Relaxed structures: P63/mmc PtSn(10-10) on I-42d ZnCN2(110)

3 cells of PtSn(10-10) on 2 of ZnCN2(110), with [0001] along [001]; the film is strained by −0.3% and −0.7% in the plane and +0.8% along its normal. The learned potential PET-MAD placed the film on the substrate, for up to three pairs of terminations. DFT then relaxed up to 6 Å on each side of the interface, with the rest of the substrate held and the rest of the film rigid, and the same atoms of each slab alone.

The interface (24 C, 48 N, 24 Pt, 24 Sn and 24 Zn atoms), relaxed in r2SCAN+rVV10:
144
Lattice="5.4492 0 0 0 12.2934 0 0 0 44.8" pbc="T T F"
N 3.701 1.43 6.678
N 0.976 7.576 6.678
C 4.797 1.826 6.905
C 2.072 7.973 6.905
N 0.507 2.255 7.113
N 3.232 8.402 7.113
N 4.515 5.273 7.429
N 1.791 11.42 7.429
Zn 0.602 4.112 7.493
Zn 3.327 10.259 7.493
Zn 2.042 1.153 7.553
Zn 4.766 7.299 7.553
C 3.394 4.938 7.782
C 0.67 11.084 7.782
N 2.289 4.678 8.219
N 5.013 10.825 8.219
N 2.243 1.418 9.608
N 4.968 7.565 9.608
C 3.361 1.137 10.002
C 0.636 7.284 10.002
Zn 2.045 4.971 10.203
Zn 4.769 11.118 10.203
N 4.482 0.795 10.356
N 1.757 6.941 10.356
N 0.428 3.847 10.451
N 3.153 9.993 10.451
Zn 0.665 1.841 10.695
Zn 3.389 7.987 10.695
C 4.77 4.223 10.812
C 2.046 10.37 10.812
N 3.667 4.548 11.215
N 0.943 10.694 11.215
N 0.929 1.615 12.683
N 3.653 7.761 12.683
C 2.043 1.948 13.068
C 4.768 8.095 13.068
Zn 3.406 4.331 13.2
Zn 0.681 10.477 13.2
N 3.158 2.333 13.402
N 0.433 8.48 13.402
N 1.796 5.407 13.557
N 4.52 11.553 13.557
Zn 4.768 1.258 13.759
Zn 2.043 7.404 13.759
C 0.681 5.022 13.891
C 3.406 11.168 13.891
N 5.016 4.688 14.276
N 2.291 10.835 14.276
N 5.016 1.459 15.756
N 2.291 7.606 15.756
C 0.681 1.125 16.141
C 3.406 7.272 16.141
Zn 4.768 4.889 16.274
Zn 2.043 11.036 16.274
N 1.796 0.74 16.475
N 4.52 6.887 16.475
N 3.158 3.813 16.631
N 0.433 9.96 16.631
Zn 3.406 1.816 16.832
Zn 0.681 7.963 16.832
C 2.043 4.198 16.965
C 4.768 10.345 16.965
N 0.929 4.532 17.35
N 3.653 10.679 17.35
N 3.714 1.593 18.803
N 0.875 7.798 18.886
C 4.827 1.936 19.176
Zn 0.66 4.352 19.348
C 2 8.088 19.277
Zn 3.401 10.411 19.316
N 0.491 2.329 19.495
N 3.12 8.445 19.622
N 1.814 11.532 19.622
Zn 2.087 1.229 19.829
N 4.539 5.453 19.765
C 0.704 11.128 19.934
C 3.406 5.083 20.041
Zn 4.76 7.447 20.091
N 5.05 10.762 20.313
N 2.273 4.772 20.373
N 2.379 1.364 21.815
N 5.022 7.622 22.122
C 3.49 1.028 22.196
Zn 4.879 10.971 22.285
Zn 1.967 4.685 22.351
N 4.604 0.64 22.525
N 0.307 3.672 22.502
C 0.555 7.072 22.584
Zn 0.741 1.783 22.816
N 3.341 9.871 22.788
C 4.643 4.031 22.922
C 2.206 10.266 22.95
N 1.53 6.526 23.116
N 1.072 10.608 23.286
N 3.563 4.336 23.361
Zn 3.946 8.255 23.903
Sn 1.259 6.245 25.282
Sn 1.24 2.109 25.392
Sn 1.117 10.423 25.493
Pt 5.247 8.248 26.16
Pt 2.585 8.322 26.22
Pt 2.597 4.223 26.399
Pt 5.313 4.223 26.429
Pt 2.584 0.094 26.556
Pt 5.268 0.135 26.582
Sn 3.93 2.215 27.54
Sn 3.931 6.293 27.519
Sn 3.939 10.268 27.539
Sn 1.195 8.302 28.627
Sn 1.237 4.219 28.751
Sn 1.221 0.125 28.864
Pt 5.296 2.19 29.946
Pt 2.579 6.287 29.905
Pt 5.304 6.274 29.904
Pt 2.573 10.326 29.917
Pt 5.301 10.335 29.916
Pt 2.593 2.183 29.952
Sn 3.941 0.12 31.138
Sn 3.941 4.218 31.138
Sn 3.941 8.316 31.138
Sn 1.217 2.168 32.31
Sn 1.217 6.266 32.31
Sn 1.217 10.364 32.31
Pt 2.578 0.117 33.506
Pt 5.303 0.118 33.507
Pt 2.578 4.215 33.506
Pt 5.303 4.216 33.507
Pt 2.578 8.313 33.506
Pt 5.303 8.314 33.507
Sn 3.941 2.167 34.712
Sn 3.941 6.265 34.712
Sn 3.941 10.363 34.712
Sn 1.219 0.115 35.88
Sn 1.219 4.213 35.88
Sn 1.219 8.311 35.88
Pt 2.56 2.162 37.043
Pt 5.323 2.164 37.042
Pt 2.56 6.26 37.043
Pt 5.323 6.261 37.042
Pt 2.56 10.358 37.043
Pt 5.323 10.359 37.042
Sn 3.945 0.116 38.131
Sn 3.945 4.213 38.131
Sn 3.945 8.311 38.131

The strained slab of P63/mmc PtSn(10-10) alone (24 Pt and 24 Sn atoms), relaxed in r2SCAN+rVV10:
48
Lattice="5.4492 0 0 0 12.2934 0 0 0 25.92" pbc="T T F"
Sn 1.209 2.181 6.507
Sn 1.209 6.279 6.507
Sn 1.209 10.376 6.507
Pt 2.567 0.132 7.701
Pt 5.3 0.132 7.701
Pt 2.567 4.23 7.701
Pt 5.3 4.23 7.701
Pt 2.567 8.327 7.701
Pt 5.3 8.327 7.701
Sn 3.934 2.181 8.759
Sn 3.934 6.279 8.759
Sn 3.934 10.376 8.759
Sn 1.209 0.133 10.014
Sn 1.209 4.231 10.014
Sn 1.209 8.328 10.014
Pt 2.58 2.182 11.169
Pt 5.287 2.182 11.17
Pt 2.58 6.28 11.169
Pt 5.287 6.28 11.17
Pt 2.58 10.377 11.169
Pt 5.287 10.377 11.17
Sn 3.933 0.133 12.374
Sn 3.933 4.231 12.374
Sn 3.933 8.329 12.374
Sn 1.209 2.181 13.546
Sn 1.209 6.279 13.546
Sn 1.209 10.377 13.546
Pt 2.571 0.13 14.741
Pt 5.295 0.131 14.743
Pt 2.571 4.228 14.741
Pt 5.295 4.229 14.743
Pt 2.571 8.326 14.741
Pt 5.295 8.327 14.743
Sn 3.934 2.18 15.947
Sn 3.934 6.278 15.947
Sn 3.934 10.376 15.947
Sn 1.212 0.129 17.116
Sn 1.212 4.226 17.116
Sn 1.212 8.324 17.116
Pt 2.553 2.175 18.279
Pt 5.316 2.177 18.278
Pt 2.553 6.273 18.279
Pt 5.316 6.275 18.278
Pt 2.553 10.371 18.279
Pt 5.316 10.373 18.278
Sn 3.937 0.129 19.366
Sn 3.937 4.227 19.366
Sn 3.937 8.324 19.366
